Relaxed structures: Fm-3m LiF(100) on I-42d AgInTe2(001)

5 cells of LiF(100) on 1 of AgInTe2(001), with [031] along [100]; the film is strained by +3.6% and +3.6% in the plane and −2.0% along its normal. The learned potential PET-MAD placed the film on the substrate, for up to three pairs of terminations. DFT then relaxed up to 6 Å on each side of the interface, with the rest of the substrate held and the rest of the film rigid, and the same atoms of each slab alone.

The interface (7 Ag, 45 F, 7 In, 45 Li and 14 Te atoms), relaxed in r2SCAN+rVV10:
118
Lattice="6.4964 0 0 0 6.4964 0 0 0 56" pbc="T T F"
Te 4.595 5.431 7.342
Ag 4.149 3.596 9.206
In 5.988 6.089 9.503
Te 1.646 4.731 10.647
Te 4.761 1.645 10.965
In 0.046 3.262 12.435
Ag 3.062 6.338 12.404
Te 1.624 1.596 13.999
Te 4.872 4.9 13.999
Ag 0 0 15.586
In 3.248 3.248 15.586
Te 4.9 1.624 17.172
Te 1.596 4.872 17.172
In 3.248 0 18.758
Ag 0 3.248 18.758
Te 1.624 1.652 20.345
Te 4.872 4.845 20.345
In 0 0 21.931
Ag 3.248 3.248 21.931
Te 4.845 1.624 23.517
Te 1.652 4.872 23.517
Ag 3.085 0.183 25.134
In 0.015 3.209 25.082
Te 4.866 4.956 26.547
Te 1.461 1.602 26.872
In 2.774 3.776 28.021
Ag 0.277 5.618 28.316
Te 2.207 5.314 30.105
F 1.885 0.067 33.02
F 4.484 1.353 33.017
F 0.579 2.648 33.025
F 3.199 3.943 33.045
F 5.777 5.254 33.021
Li 6.42 0.705 33.079
Li 2.535 2.007 33.079
Li 5.129 3.297 33.08
Li 1.21 4.569 33.06
Li 3.849 5.896 33.089
Li 1.876 0.049 34.978
F 6.429 0.703 34.994
Li 4.477 1.354 34.982
F 2.532 2.002 34.995
Li 0.58 2.649 34.982
F 5.135 3.301 34.998
Li 3.178 3.951 34.985
F 1.231 4.602 34.987
Li 5.78 5.248 34.981
F 3.832 5.904 34.996
F 1.88 0.053 36.938
Li 6.428 0.702 36.94
F 4.479 1.355 36.94
Li 2.531 2 36.94
F 0.583 2.653 36.94
Li 5.129 3.301 36.94
F 3.18 3.953 36.939
Li 1.23 4.599 36.938
F 5.779 5.252 36.94
Li 3.829 5.901 36.94
Li 1.881 0.054 38.887
F 6.428 0.704 38.887
Li 4.479 1.353 38.887
F 2.53 2.003 38.887
Li 0.582 2.653 38.887
F 5.129 3.302 38.887
Li 3.18 3.952 38.887
F 1.231 4.602 38.887
Li 5.779 5.251 38.887
F 3.83 5.901 38.887
F 1.881 0.054 40.831
Li 6.428 0.704 40.831
F 4.479 1.353 40.831
Li 2.53 2.003 40.831
F 0.582 2.653 40.831
Li 5.129 3.302 40.831
F 3.18 3.952 40.831
Li 1.231 4.602 40.831
F 5.779 5.251 40.831
Li 3.83 5.901 40.831
Li 1.881 0.054 42.776
F 6.428 0.704 42.776
Li 4.479 1.353 42.776
F 2.53 2.003 42.776
Li 0.582 2.653 42.776
F 5.129 3.302 42.776
Li 3.18 3.952 42.776
F 1.231 4.602 42.776
Li 5.779 5.251 42.776
F 3.83 5.901 42.776
F 1.881 0.054 44.72
Li 6.428 0.704 44.72
F 4.479 1.353 44.72
Li 2.53 2.003 44.72
F 0.582 2.653 44.72
Li 5.129 3.302 44.72
F 3.18 3.952 44.72
Li 1.231 4.602 44.72
F 5.779 5.251 44.72
Li 3.83 5.901 44.72
Li 1.892 0.06 46.678
F 6.427 0.702 46.667
Li 4.491 1.359 46.678
F 2.529 2.002 46.667
Li 0.593 2.659 46.678
F 5.128 3.301 46.667
Li 3.191 3.958 46.678
F 1.23 4.6 46.667
Li 5.79 5.257 46.678
F 3.828 5.899 46.667
Li 6.43 0.703 48.578
Li 2.532 2.003 48.578
Li 5.131 3.302 48.578
Li 1.233 4.601 48.578
Li 3.832 5.901 48.578
F 1.882 0.054 48.656
F 4.481 1.353 48.656
F 0.583 2.653 48.656
F 3.182 3.952 48.656
F 5.78 5.251 48.656

The strained slab of Fm-3m LiF(100) alone (45 F and 45 Li atoms), relaxed in r2SCAN+rVV10:
90
Lattice="6.4964 0 0 0 6.4964 0 0 0 28.8" pbc="T T F"
F 1.878 0.058 6.59
Li 6.423 0.699 6.648
F 4.476 1.355 6.59
Li 2.528 2 6.649
F 0.579 2.658 6.59
Li 5.127 3.304 6.649
F 3.178 3.956 6.59
Li 1.228 4.599 6.649
F 5.776 5.255 6.59
Li 3.825 5.899 6.649
Li 4.479 1.352 8.549
Li 1.876 0.056 8.551
F 6.425 0.708 8.563
F 2.527 2.006 8.563
Li 0.577 2.653 8.55
F 5.127 3.306 8.563
Li 3.175 3.952 8.55
F 1.228 4.606 8.564
Li 5.774 5.251 8.552
F 3.828 5.904 8.564
F 1.878 0.059 10.509
Li 6.423 0.706 10.511
F 4.476 1.357 10.509
Li 2.525 2.004 10.51
F 0.578 2.656 10.509
Li 5.122 3.302 10.509
F 3.177 3.956 10.509
Li 1.226 4.603 10.51
F 5.775 5.255 10.509
Li 3.825 5.903 10.511
Li 1.876 0.058 12.458
F 6.424 0.708 12.458
Li 4.475 1.357 12.458
F 2.526 2.007 12.458
Li 0.577 2.656 12.458
F 5.125 3.306 12.458
Li 3.176 3.956 12.458
F 1.227 4.605 12.458
Li 5.774 5.255 12.458
F 3.825 5.905 12.458
F 1.876 0.058 14.402
Li 6.424 0.708 14.402
F 4.475 1.357 14.402
Li 2.526 2.007 14.402
F 0.577 2.656 14.402
Li 5.125 3.306 14.402
F 3.176 3.956 14.402
Li 1.227 4.605 14.402
F 5.774 5.255 14.402
Li 3.825 5.905 14.402
Li 1.876 0.058 16.346
F 6.424 0.708 16.346
Li 4.475 1.357 16.346
F 2.526 2.007 16.346
Li 0.577 2.656 16.346
F 5.125 3.306 16.346
Li 3.176 3.956 16.346
F 1.227 4.605 16.346
Li 5.774 5.255 16.346
F 3.825 5.905 16.346
F 1.876 0.058 18.291
Li 6.424 0.708 18.291
F 4.475 1.357 18.291
Li 2.526 2.007 18.291
F 0.577 2.656 18.291
Li 5.125 3.306 18.291
F 3.176 3.956 18.291
Li 1.227 4.605 18.291
F 5.774 5.255 18.291
Li 3.825 5.905 18.291
Li 1.888 0.064 20.249
F 6.423 0.706 20.238
Li 4.486 1.363 20.249
F 2.525 2.005 20.238
Li 0.588 2.663 20.249
F 5.123 3.305 20.238
Li 3.187 3.962 20.249
F 1.226 4.604 20.238
Li 5.785 5.261 20.249
F 3.824 5.903 20.238
Li 6.426 0.707 22.149
Li 2.528 2.006 22.149
Li 5.127 3.306 22.149
Li 1.229 4.605 22.149
Li 3.827 5.904 22.149
F 1.878 0.058 22.227
F 4.477 1.357 22.227
F 0.579 2.656 22.227
F 3.177 3.956 22.227
F 5.776 5.255 22.227
